Relaxed structures from a DFT study of N on O's site in amorphous In-Ga-Zn oxide (In:Ga:Zn = 2:3:1)

They can include metastable forms and reference structures, such as a clean host or a free molecule. Learned potentials proposed many of the starting structures, and made any amorphous part.

A periodic cell (Ga36In24NO101Zn12, charge +1), relaxed in r2SCAN:
174
Lattice="12.983 0 0 0 12.983 0 0 0 12.983" pbc="T T T"
O 10.361 5.642 0.012
O 0.089 4.237 0.114
Ga 8.9 4.484 0.143
O 1.78 12.055 0.081
Ga 10.154 9.353 0.166
In 1.725 9.934 0.262
Ga 5.119 12.013 0.306
O 11.722 11.946 0.364
O 5.152 10.04 0.62
O 6.88 12.144 0.652
In 7.608 1.108 0.791
Ga 6.2 6.396 0.771
Ga 4.967 3.382 0.861
Zn 1.834 3.637 1.027
Ga 11.892 5.38 1.001
Zn 7.145 10.159 1.076
O 12.683 7.083 1.151
O 11.725 2.187 1.405
O 8.786 3.098 1.379
O 4.286 0.164 1.503
O 5.659 4.916 1.703
O 6.426 7.88 1.833
O 10.339 8.63 1.821
O 9.35 0.286 1.879
In 2.022 6.939 1.909
O 2.783 9.138 1.894
In 2.238 12.937 1.909
O 0.208 9.915 2.012
O 1.712 1.935 2.066
Ga 10.111 1.963 2.1
Ga 4.649 8.641 2.059
Zn 11.956 11.478 2.281
O 4.257 2.862 2.465
O 1.659 4.96 2.463
Ga 12.149 8.29 2.498
O 6.861 1.696 2.696
Ga 12.927 1.829 2.679
O 11.563 5.211 2.821
O 8.444 5.613 2.798
Ga 5.131 1.176 2.905
O 7.889 10.484 2.928
O 3.89 6.933 2.966
O 12.974 0.009 3.058
Ga 8.99 12.036 3.152
In 7.881 3.564 3.419
Zn 7.16 6.961 3.437
Ga 9.538 9.21 3.444
O 10.436 10.908 3.44
O 0.803 7.842 3.462
Ga 1.581 9.894 3.475
O 2.529 11.619 3.491
Ga 0.201 4.735 3.591
In 4.612 4.815 3.564
O 5.166 9.289 3.737
O 9.772 2.435 3.847
O 5.503 12.187 3.917
Ga 6.367 10.609 4.04
O 0.258 2.981 4.055
O 11.085 8.204 4.143
Zn 2.308 2.418 4.191
In 9.991 6.097 4.159
O 4.002 1.148 4.44
O 8.393 8.126 4.511
O 6.132 3.688 4.607
O 0.253 10.625 4.722
Ga 3.821 12.251 4.692
O 8.48 12.843 4.713
O 5.858 6.317 4.832
In 4.229 7.846 4.998
O 2.475 9.127 4.968
O 3.393 3.884 5.067
Ga 9.697 1.208 5.205
O 0.566 5.587 5.168
Ga 1.123 7.406 5.244
In 0.129 12.692 5.222
O 8.52 4.648 5.278
Zn 11.698 9.634 5.453
O 1.519 1.184 5.583
O 11.126 0.177 5.741
O 10.941 5.43 5.835
O 6.978 10.533 5.785
In 5.167 2.305 5.96
O 2.704 6.763 5.975
Ga 6.851 5.052 6.072
Ga 7.461 12.273 6.2
Ga 2.727 4.972 6.412
In 7.202 8.411 6.378
O 0.113 8.457 6.407
O 3.47 11.651 6.394
Ga 9.861 3.966 6.503
O 9.077 2.232 6.56
Ga 12.589 4.779 6.583
In 1.647 10.168 6.618
O 6.442 0.754 6.66
O 5.103 8.488 6.838
O 10.577 10.448 6.843
O 11.642 3.224 6.914
Ga 1.746 2.097 7.171
O 6.196 3.672 7.248
O 1.396 3.937 7.182
O 7.424 6.51 7.191
O 0.481 11.758 7.151
Ga 10.583 12.252 7.319
O 3.61 1.684 7.382
O 8.736 12.504 7.544
O 3.949 5.368 7.729
O 12.881 6.09 7.914
Zn 4.574 10.161 7.858
Ga 3.711 12.877 7.855
Ga 12.266 7.814 7.963
O 10.44 7.905 8.04
In 7.944 1.46 8.138
O 9.43 4.599 8.131
Zn 9.169 6.456 8.165
O 7.955 9.193 8.206
O 2.769 9.293 8.158
Ga 9.76 9.61 8.289
In 4.039 7.343 8.476
O 5.14 11.907 8.526
O 0.755 1.491 8.567
O 11.551 0.026 8.654
In 11.678 2.16 8.69
Ga 0.518 12.616 8.799
In 5.084 4.168 8.973
O 12.835 9.117 9.118
O 2.464 12.392 9.125
O 9.629 2.018 9.42
O 5.129 9.076 9.52
In 0.633 5.317 9.648
Ga 6.991 9.381 9.74
O 6.766 1.053 9.805
Zn 8.94 4.028 9.832
O 9.992 10.565 9.815
O 2.358 7.061 9.863
O 12.367 3.658 10.034
In 1.756 9.046 10.005
O 6.926 4.096 10.098
O 4.985 6.078 10.1
Ga 5.963 12.427 10.089
O 4.35 2.659 10.271
O 9.094 6.201 10.25
O 7.144 11.074 10.483
O 0.326 11.773 10.486
O 2.215 4.479 10.595
In 7.026 6.157 10.748
In 11.837 10.115 10.735
O 12.301 6.367 10.878
Zn 2.966 11.816 10.858
Zn 6.221 2.461 11.009
O 6.963 8.212 11.158
Ga 9.837 1.745 11.253
Ga 2.844 2.888 11.252
Ga 10.52 6.604 11.326
O 3.1 9.913 11.485
O 4.714 12.376 11.516
O 11.658 1.526 11.565
In 3.337 5.993 11.556
In 8.942 11.504 11.567
Ga 12.75 3.051 11.715
O 9.319 3.457 11.664
In 4.997 8.927 11.719
O 10.771 8.359 11.752
O 0.515 9.208 11.778
O 1.346 1.948 11.864
O 8.722 0.556 12.013
In 0.089 0.058 12.11
Zn 0.218 7.34 12.233
N 10.937 11.033 12.509
O 7.478 5.594 12.728
O 3.45 3.862 12.833
O 2.057 7.012 12.832
O 4.787 7.09 12.75
O 8.451 9.85 12.794
O 6.133 2.361 12.895

A periodic cell (Ga36In24NO101Zn12, charge +1), relaxed in HSE06:
174
Lattice="12.983 0 0 0 12.983 0 0 0 12.983" pbc="T T T"
O 10.354 5.623 0.016
O 0.077 4.215 0.122
Ga 8.889 4.478 0.144
O 1.744 12.055 0.119
Ga 10.151 9.357 0.157
In 1.724 9.949 0.267
O 11.721 11.921 0.339
Ga 5.111 12.013 0.305
O 5.156 10.041 0.609
O 6.863 12.164 0.646
In 7.604 1.109 0.778
Ga 6.173 6.391 0.773
Ga 4.96 3.37 0.854
Zn 1.835 3.635 1.035
Ga 11.889 5.367 1.002
Zn 7.152 10.198 1.062
O 12.662 7.072 1.156
O 11.714 2.191 1.45
O 8.78 3.108 1.392
O 4.277 0.148 1.509
O 5.626 4.913 1.691
O 6.406 7.865 1.831
O 10.34 8.653 1.816
O 9.334 0.295 1.884
In 2.028 6.94 1.919
O 2.784 9.154 1.884
In 2.238 12.937 1.919
O 0.207 9.912 2.016
O 1.703 1.92 2.069
Ga 10.096 1.965 2.113
Ga 4.646 8.645 2.069
Zn 11.952 11.478 2.27
O 4.255 2.852 2.456
O 1.649 4.97 2.458
Ga 12.146 8.292 2.49
O 6.855 1.692 2.672
Ga 12.928 1.82 2.699
O 11.567 5.192 2.821
O 8.452 5.61 2.841
Ga 5.131 1.176 2.9
O 7.871 10.508 2.922
O 3.891 6.947 2.953
O 12.959 0.005 3.071
Ga 8.98 12.041 3.151
In 7.885 3.551 3.431
Zn 7.171 6.978 3.442
Ga 9.538 9.213 3.441
O 10.419 10.909 3.43
O 0.806 7.849 3.452
Ga 1.579 9.895 3.475
O 2.521 11.628 3.498
Ga 0.207 4.731 3.59
In 4.63 4.802 3.564
O 5.171 9.283 3.743
O 9.753 2.424 3.859
O 5.495 12.179 3.923
Ga 6.364 10.609 4.044
O 0.276 2.984 4.056
O 11.073 8.188 4.129
Zn 2.322 2.42 4.193
In 10.017 6.056 4.155
O 4.026 1.152 4.447
O 8.361 8.183 4.509
O 6.137 3.662 4.584
O 0.256 10.614 4.727
Ga 3.818 12.26 4.692
O 8.488 12.848 4.716
O 5.847 6.297 4.813
In 4.232 7.841 4.992
O 2.475 9.127 4.966
O 3.407 3.896 5.058
Ga 9.703 1.206 5.22
O 0.52 5.606 5.159
Ga 1.123 7.403 5.228
In 0.131 12.676 5.218
O 8.514 4.614 5.294
Zn 11.709 9.606 5.452
O 1.52 1.163 5.565
O 11.133 0.166 5.734
O 6.964 10.552 5.792
O 10.921 5.429 5.853
O 2.708 6.737 5.902
In 5.189 2.306 5.966
Ga 6.851 5.076 6.054
Ga 7.464 12.286 6.192
Ga 2.741 4.972 6.41
O 0.126 8.442 6.414
In 7.206 8.441 6.383
O 3.478 11.651 6.392
Ga 9.849 3.964 6.529
O 9.103 2.211 6.597
Ga 12.586 4.784 6.583
In 1.654 10.16 6.61
O 6.479 0.778 6.678
O 5.104 8.48 6.834
O 10.594 10.431 6.849
O 11.636 3.24 6.931
Ga 1.747 2.089 7.141
O 1.398 3.924 7.13
O 7.447 6.538 7.148
O 0.494 11.745 7.144
O 6.121 3.75 7.212
Ga 10.602 12.233 7.302
O 3.609 1.674 7.355
O 8.753 12.476 7.531
O 3.886 5.409 7.773
Zn 4.57 10.17 7.846
Ga 3.704 12.88 7.846
O 12.891 6.075 7.936
Ga 12.281 7.803 7.971
O 9.42 4.601 8.15
O 10.458 7.897 8.054
In 8.002 1.398 8.169
Zn 9.164 6.459 8.167
O 7.969 9.189 8.213
O 2.764 9.306 8.161
Ga 9.775 9.599 8.293
O 0.75 1.484 8.531
In 4.049 7.371 8.501
O 5.125 11.92 8.541
O 11.557 0.029 8.631
In 11.685 2.152 8.677
Ga 0.517 12.614 8.786
In 5.081 4.219 8.965
O 12.844 9.09 9.142
O 2.46 12.404 9.115
O 9.652 2.009 9.439
O 5.137 9.101 9.521
In 0.586 5.291 9.677
Ga 6.997 9.395 9.741
O 6.778 1.058 9.805
Zn 8.923 4.027 9.845
O 10.017 10.554 9.813
O 2.398 7.104 9.893
O 12.365 3.62 10.049
In 1.761 9.055 10.011
O 6.912 4.123 10.094
O 5 6.101 10.098
Ga 5.983 12.431 10.085
O 4.335 2.712 10.246
O 9.084 6.205 10.269
O 7.181 11.092 10.455
O 0.311 11.771 10.471
O 2.19 4.51 10.615
In 11.847 10.099 10.744
In 7.024 6.168 10.773
Zn 3.023 11.8 10.807
O 12.293 6.351 10.908
Zn 6.197 2.481 10.989
O 6.949 8.223 11.15
Ga 2.837 2.912 11.242
Ga 9.851 1.742 11.27
Ga 10.511 6.6 11.343
In 3.328 6.016 11.546
O 3.103 9.923 11.485
O 4.736 12.374 11.51
O 11.661 1.512 11.614
In 8.974 11.502 11.551
Ga 12.758 3.024 11.731
O 9.297 3.441 11.673
In 4.995 8.927 11.718
O 1.355 1.938 11.836
O 10.769 8.351 11.758
O 0.532 9.209 11.788
O 8.742 0.541 12.016
In 0.092 0.035 12.097
Zn 0.225 7.343 12.249
N 10.947 11.024 12.497
O 7.469 5.598 12.743
O 4.79 7.087 12.718
O 3.444 3.843 12.83
O 8.458 9.874 12.783
O 6.132 2.362 12.882
O 2.058 6.99 12.855

A periodic cell (Ga36In24O102Zn12), relaxed in r2SCAN:
174
Lattice="12.983 0 0 0 12.983 0 0 0 12.983" pbc="T T T"
O 10.378 5.613 0.039
O 2.786 11.667 0.002
O 0.127 4.234 0.109
Ga 10.147 9.436 0.116
Ga 8.901 4.467 0.171
In 2.048 9.681 0.151
Ga 4.821 12.068 0.206
O 5.23 10.021 0.549
O 6.62 12.291 0.59
In 7.576 1.112 0.818
Ga 6.208 6.348 0.786
Ga 5.007 3.414 0.854
Zn 1.836 3.474 1.036
Ga 11.928 5.326 1.017
Zn 7.169 10.508 1.029
O 12.679 7.057 1.086
O 0.175 12.451 1.143
O 4.229 0.375 1.43
O 8.752 3.081 1.398
O 11.689 2.36 1.509
In 2.167 12.961 1.551
O 5.745 4.883 1.767
O 10.405 8.746 1.76
O 9.329 0.292 1.889
In 2.113 6.869 1.945
O 6.403 7.813 1.859
Ga 4.799 8.805 1.993
O 2.913 9.023 1.951
O 0.284 9.822 2.127
Ga 10.09 1.98 2.167
O 1.633 1.856 2.253
O 4.198 2.897 2.422
O 1.722 4.878 2.436
Ga 12.224 8.231 2.489
O 6.803 1.763 2.733
Zn 12.23 11.531 2.663
Ga 12.825 1.824 2.812
O 11.634 5.264 2.85
O 8.491 5.602 2.789
Ga 5.072 1.193 2.884
O 7.894 10.587 2.902
O 3.873 6.721 3.163
Ga 9.082 12.063 3.224
O 2.462 11.748 3.338
In 7.832 3.607 3.45
Zn 7.205 6.942 3.428
O 0.766 7.518 3.447
Ga 9.589 9.218 3.409
Ga 1.646 10.043 3.444
In 4.463 4.717 3.528
O 10.481 10.889 3.531
O 12.2 0.293 3.59
Ga 0.28 4.788 3.619
O 5.185 9.335 3.722
O 5.4 12.208 3.811
O 9.693 2.458 3.898
Ga 6.364 10.694 4.033
O 0.242 3.052 4.139
In 10.038 6.11 4.145
O 11.124 8.201 4.096
Zn 2.217 2.373 4.247
O 3.985 1.209 4.458
O 8.465 8.142 4.465
Ga 3.72 12.323 4.607
O 6.072 3.863 4.67
O 0.25 10.787 4.719
O 8.56 12.842 4.79
O 2.401 9.126 4.885
O 6.092 6.6 5.016
In 4.229 7.857 4.959
O 3.345 3.831 5.144
Ga 1.163 7.418 5.24
Ga 9.718 1.255 5.284
O 8.533 4.742 5.323
O 0.743 5.518 5.266
Zn 11.69 9.723 5.396
In 12.964 12.833 5.488
O 1.508 1.202 5.714
O 11.033 5.388 5.776
O 6.967 10.564 5.762
In 5.115 2.338 5.976
Ga 6.865 5.081 6.143
O 2.724 6.853 6.11
O 11.058 0.368 6.157
In 7.142 8.268 6.271
O 0.085 8.478 6.343
O 3.341 11.695 6.302
Ga 7.467 12.275 6.251
Ga 2.677 5.006 6.418
Ga 9.895 4.016 6.515
O 6.437 0.785 6.578
O 9.017 2.341 6.559
Ga 12.635 4.728 6.594
In 1.611 10.221 6.582
O 5.078 8.524 6.787
O 10.572 10.531 6.823
O 11.666 3.202 6.946
Ga 1.772 2.117 7.289
O 6.297 3.571 7.301
O 1.43 3.954 7.347
O 0.393 11.725 7.283
O 7.384 6.465 7.382
O 3.615 1.661 7.461
O 4.072 5.327 7.612
Ga 10.482 12.271 7.563
O 8.638 12.55 7.674
Zn 4.58 10.144 7.831
Ga 3.622 12.825 7.834
O 12.865 6.053 7.932
Ga 12.281 7.774 7.891
O 10.459 7.885 7.975
O 7.971 9.165 8.048
In 7.827 1.615 8.077
O 2.763 9.317 8.073
O 9.605 4.645 8.179
Zn 9.162 6.469 8.231
Ga 9.757 9.571 8.159
In 4.051 7.31 8.374
O 5.131 11.91 8.393
O 0.727 1.444 8.623
In 11.66 2.133 8.714
Ga 0.49 12.584 8.944
O 11.503 12.971 8.914
In 5.12 4.179 8.97
O 12.864 9.056 9.067
O 2.429 12.294 9.153
O 9.605 2.038 9.416
O 5.185 9.01 9.419
Ga 7.014 9.339 9.577
In 0.588 5.224 9.664
O 10.033 10.523 9.709
O 6.775 1.067 9.774
Zn 8.978 4.045 9.834
O 2.393 7.032 9.782
In 1.797 9.005 9.918
O 5.016 6.09 10.049
Ga 5.962 12.429 9.962
O 12.393 3.544 10.145
O 6.969 4.102 10.086
O 4.379 2.713 10.294
O 9.134 6.206 10.293
O 7.152 11.049 10.296
O 2.246 4.528 10.591
O 0.284 11.727 10.633
In 7.043 6.157 10.742
In 11.857 9.977 10.656
O 12.322 6.388 10.88
Zn 2.938 11.788 10.929
Zn 6.237 2.455 11.001
O 7.093 8.242 11.061
Ga 9.801 1.75 11.243
Ga 2.906 2.977 11.314
O 3.23 9.708 11.306
In 8.935 11.498 11.314
O 4.755 12.393 11.348
Ga 10.552 6.588 11.381
In 3.363 6.051 11.519
In 5.142 8.899 11.641
O 11.602 1.471 11.703
O 9.28 3.44 11.681
O 10.761 8.39 11.745
Ga 12.833 2.906 11.82
O 0.568 9.225 11.764
O 8.785 0.465 12.012
O 1.52 2.056 12.099
Zn 0.273 7.342 12.233
O 10.937 11.071 12.327
In 12.385 12.64 12.291
O 7.512 5.612 12.728
O 4.891 7.051 12.661
O 8.497 10.072 12.783
O 6.194 2.428 12.885
O 3.522 3.998 12.852
O 2.156 7.192 12.859

A periodic cell (Ga36In24NO101Zn12, net moment 1 μB), relaxed in r2SCAN:
174
Lattice="12.983 0 0 0 12.983 0 0 0 12.983" pbc="T T T"
O 10.378 5.616 0.008
O 0.122 4.25 0.088
Ga 8.897 4.475 0.149
Ga 10.183 9.428 0.121
In 2.014 9.71 0.147
Ga 4.833 12.067 0.196
O 5.241 10.024 0.53
O 6.628 12.291 0.586
In 7.58 1.117 0.796
Ga 5.008 3.417 0.838
Ga 6.205 6.355 0.768
Zn 1.827 3.481 1.013
Ga 11.924 5.341 0.994
Zn 7.178 10.507 1.005
O 12.682 7.067 1.066
O 0.223 12.473 1.138
O 4.251 0.385 1.415
O 8.76 3.088 1.376
O 11.7 2.339 1.479
In 2.196 12.977 1.547
O 5.747 4.889 1.748
O 6.402 7.819 1.841
O 10.381 8.675 1.75
O 9.333 0.298 1.863
In 2.108 6.876 1.92
O 2.911 9.03 1.926
Ga 4.795 8.808 1.97
Ga 10.096 1.985 2.143
O 0.288 9.826 2.098
O 1.645 1.871 2.245
O 4.21 2.899 2.411
O 1.716 4.886 2.413
Ga 12.22 8.231 2.474
Zn 12.233 11.543 2.613
O 6.815 1.768 2.717
Ga 12.833 1.817 2.791
O 11.631 5.272 2.826
O 8.489 5.602 2.769
Ga 5.085 1.2 2.877
O 7.896 10.583 2.881
O 3.869 6.726 3.139
Ga 9.088 12.06 3.191
O 2.475 11.749 3.328
In 7.835 3.609 3.432
Zn 7.203 6.943 3.407
O 0.768 7.532 3.427
Ga 9.589 9.21 3.388
Ga 1.647 10.048 3.426
In 4.467 4.723 3.511
O 10.488 10.882 3.472
O 12.199 0.29 3.571
Ga 0.275 4.787 3.595
O 5.182 9.34 3.7
O 5.408 12.214 3.805
O 9.701 2.462 3.874
Ga 6.368 10.694 4.011
O 0.233 3.052 4.118
In 10.034 6.116 4.125
O 11.131 8.209 4.089
Zn 2.216 2.38 4.23
O 3.988 1.212 4.445
O 8.468 8.135 4.448
Ga 3.727 12.325 4.601
O 6.072 3.864 4.655
O 0.259 10.787 4.703
O 8.57 12.836 4.762
In 4.225 7.861 4.936
O 2.404 9.13 4.867
O 6.085 6.602 4.993
O 3.346 3.834 5.125
O 0.74 5.521 5.241
Ga 1.162 7.419 5.219
Ga 9.723 1.254 5.256
O 8.531 4.744 5.302
Zn 11.696 9.724 5.367
In 12.965 12.832 5.468
O 1.505 1.205 5.694
O 11.031 5.385 5.75
O 6.968 10.563 5.742
In 5.111 2.338 5.965
O 11.059 0.368 6.135
Ga 6.862 5.077 6.122
O 2.723 6.854 6.089
In 7.133 8.264 6.249
Ga 7.471 12.277 6.22
O 0.092 8.483 6.325
O 3.341 11.697 6.297
Ga 2.675 5.008 6.398
O 9.015 2.34 6.528
Ga 9.895 4.013 6.489
O 6.438 0.784 6.554
Ga 12.633 4.728 6.57
In 1.61 10.223 6.563
O 5.071 8.528 6.77
O 10.564 10.535 6.775
O 11.665 3.202 6.926
Ga 1.764 2.117 7.272
O 6.291 3.571 7.286
O 1.427 3.955 7.324
O 0.393 11.727 7.27
O 7.374 6.461 7.359
O 3.606 1.659 7.451
Ga 10.48 12.269 7.538
O 4.062 5.331 7.6
O 8.636 12.55 7.648
Zn 4.578 10.151 7.809
Ga 3.607 12.826 7.835
O 12.868 6.057 7.902
Ga 12.278 7.775 7.863
O 10.455 7.879 7.922
O 7.963 9.154 8.027
In 7.829 1.615 8.051
O 2.759 9.32 8.06
Ga 9.75 9.562 8.101
O 9.6 4.645 8.153
Zn 9.156 6.468 8.199
In 4.042 7.318 8.354
O 5.119 11.916 8.389
O 0.723 1.443 8.608
In 11.658 2.141 8.698
Ga 0.472 12.585 8.936
O 11.494 12.977 8.889
In 5.115 4.188 8.956
O 12.853 9.053 9.051
O 2.412 12.29 9.157
O 9.602 2.047 9.392
O 5.182 9.027 9.406
In 0.605 5.243 9.634
Ga 7.014 9.348 9.561
O 10.039 10.517 9.642
O 6.773 1.08 9.749
Zn 8.966 4.051 9.807
O 2.379 7.037 9.762
In 1.786 9.012 9.902
Ga 5.974 12.438 9.944
O 5.012 6.108 10.031
O 12.404 3.566 10.108
O 6.961 4.118 10.068
O 4.382 2.718 10.279
O 9.128 6.215 10.262
O 7.176 11.063 10.265
O 2.255 4.535 10.57
In 11.837 9.981 10.621
O 0.246 11.735 10.635
In 7.041 6.173 10.723
O 12.325 6.394 10.852
Zn 2.954 11.79 10.923
Zn 6.243 2.465 10.983
O 7.087 8.259 11.052
Ga 9.793 1.762 11.221
Ga 2.911 2.986 11.299
Ga 10.552 6.587 11.348
O 3.208 9.71 11.297
In 8.961 11.5 11.269
O 4.773 12.383 11.335
In 3.36 6.06 11.503
In 5.126 8.906 11.623
O 11.601 1.511 11.667
O 9.262 3.451 11.654
O 10.746 8.388 11.71
Ga 12.836 2.935 11.787
O 0.541 9.24 11.751
O 8.769 0.477 11.983
O 1.517 2.078 12.084
Zn 0.268 7.347 12.208
In 12.355 12.688 12.314
N 10.911 11.111 12.386
O 4.884 7.06 12.648
O 7.51 5.623 12.708
O 3.524 4.006 12.838
O 2.146 7.201 12.832
O 8.515 10.07 12.767
O 6.195 2.434 12.867
O 2.806 11.675 12.976

A periodic cell (Ga36In24NO101Zn12, net moment 1 μB), relaxed in HSE06:
174
Lattice="12.983 0 0 0 12.983 0 0 0 12.983" pbc="T T T"
O 10.368 5.613 0.012
O 0.094 4.226 0.095
Ga 8.892 4.47 0.143
Ga 10.165 9.427 0.133
In 2.08 9.686 0.12
Ga 4.829 12.073 0.195
O 5.239 10.02 0.519
O 6.619 12.299 0.577
In 7.565 1.116 0.787
Ga 5.001 3.415 0.826
Ga 6.188 6.352 0.763
Zn 1.826 3.482 1.007
Ga 11.919 5.343 0.992
Zn 7.176 10.52 1.005
O 12.655 7.069 1.066
O 0.233 12.468 1.111
O 4.239 0.364 1.434
O 8.753 3.098 1.382
O 11.682 2.318 1.5
In 2.193 12.954 1.558
O 5.73 4.886 1.728
O 6.383 7.805 1.84
O 10.373 8.685 1.761
O 9.306 0.303 1.871
In 2.121 6.878 1.934
O 2.919 9.028 1.916
Ga 4.8 8.82 1.967
Ga 10.076 1.982 2.147
O 0.264 9.83 2.139
O 1.645 1.856 2.221
O 4.205 2.903 2.399
O 1.69 4.899 2.389
Ga 12.215 8.231 2.478
Zn 12.216 11.54 2.587
O 6.803 1.769 2.693
Ga 12.842 1.803 2.781
O 11.63 5.259 2.822
O 8.494 5.603 2.808
Ga 5.076 1.208 2.872
O 7.86 10.606 2.884
O 3.867 6.703 3.144
Ga 9.06 12.06 3.19
O 2.463 11.749 3.341
In 7.835 3.603 3.431
Zn 7.212 6.962 3.413
O 0.771 7.536 3.416
Ga 9.592 9.207 3.401
Ga 1.629 10.052 3.443
In 4.484 4.713 3.507
O 10.459 10.886 3.461
O 12.244 0.266 3.558
Ga 0.275 4.778 3.587
O 5.181 9.327 3.7
O 5.392 12.209 3.826
O 9.678 2.451 3.878
Ga 6.348 10.691 4.022
O 0.249 3.044 4.096
In 10.055 6.071 4.124
O 11.118 8.191 4.09
Zn 2.224 2.384 4.225
O 4.006 1.222 4.452
O 8.436 8.184 4.455
O 6.082 3.848 4.62
Ga 3.717 12.339 4.606
O 0.265 10.77 4.739
O 8.557 12.843 4.762
In 4.226 7.848 4.929
O 2.405 9.127 4.863
O 6.083 6.593 4.991
O 3.361 3.848 5.121
O 0.701 5.527 5.227
Ga 1.161 7.407 5.204
Ga 9.707 1.255 5.263
O 8.533 4.71 5.313
Zn 11.711 9.691 5.383
In 12.975 12.818 5.456
O 1.504 1.192 5.675
O 11.017 5.381 5.77
O 6.941 10.579 5.754
In 5.127 2.343 5.972
O 2.723 6.831 6.031
O 11.059 0.343 6.086
Ga 6.866 5.098 6.099
Ga 7.461 12.286 6.211
In 7.136 8.275 6.252
O 0.104 8.459 6.333
O 3.339 11.701 6.299
Ga 2.688 5.006 6.402
Ga 9.885 4.01 6.517
O 6.47 0.812 6.581
O 9.033 2.32 6.569
Ga 12.634 4.723 6.571
In 1.615 10.219 6.553
O 5.074 8.516 6.762
O 10.585 10.513 6.795
O 11.659 3.205 6.936
Ga 1.764 2.108 7.248
O 6.221 3.658 7.242
O 1.425 3.938 7.276
O 7.411 6.482 7.326
O 0.408 11.725 7.263
O 3.6 1.645 7.43
Ga 10.502 12.258 7.496
O 8.656 12.517 7.628
O 3.999 5.373 7.658
Zn 4.581 10.158 7.787
Ga 3.594 12.824 7.839
O 12.879 6.038 7.925
Ga 12.298 7.759 7.874
O 10.48 7.879 7.956
O 7.981 9.159 8.027
In 7.896 1.532 8.089
O 2.76 9.338 8.05
Ga 9.767 9.556 8.126
O 9.613 4.646 8.177
Zn 9.167 6.468 8.207
In 4.066 7.345 8.381
O 5.107 11.924 8.397
O 0.719 1.441 8.583
In 11.662 2.135 8.688
O 11.495 0.003 8.843
In 5.128 4.236 8.945
Ga 0.468 12.586 8.921
O 12.875 9.025 9.069
O 2.404 12.302 9.168
O 9.618 2.032 9.412
O 5.197 9.044 9.394
Ga 7.023 9.359 9.55
O 6.774 1.078 9.75
In 0.544 5.221 9.67
O 10.053 10.493 9.68
Zn 8.962 4.044 9.819
O 2.443 7.098 9.792
In 1.809 9.039 9.894
Ga 5.975 12.436 9.944
O 5.04 6.125 10.038
O 12.388 3.536 10.119
O 6.962 4.133 10.063
O 7.191 11.072 10.249
O 4.367 2.78 10.251
O 9.129 6.226 10.281
O 2.218 4.59 10.593
In 11.855 9.96 10.618
O 0.199 11.727 10.608
In 7.051 6.177 10.739
O 12.318 6.395 10.884
Zn 2.978 11.808 10.924
Zn 6.215 2.481 10.962
O 7.083 8.263 11.031
Ga 9.803 1.75 11.238
Ga 2.901 3.032 11.28
O 3.241 9.722 11.282
In 8.958 11.484 11.285
O 4.785 12.402 11.338
Ga 10.546 6.599 11.368
In 3.357 6.095 11.495
In 5.145 8.905 11.614
O 11.603 1.488 11.688
O 9.265 3.436 11.663
O 10.773 8.399 11.735
O 0.575 9.263 11.75
Ga 12.83 2.913 11.798
O 8.78 0.46 11.985
O 1.525 2.093 12.045
Zn 0.268 7.379 12.226
In 12.369 12.668 12.299
N 10.908 11.116 12.415
O 4.888 7.068 12.627
O 7.507 5.627 12.715
O 3.522 4.008 12.828
O 8.508 10.069 12.771
O 6.184 2.428 12.853
O 2.152 7.214 12.855
O 2.815 11.668 12.977
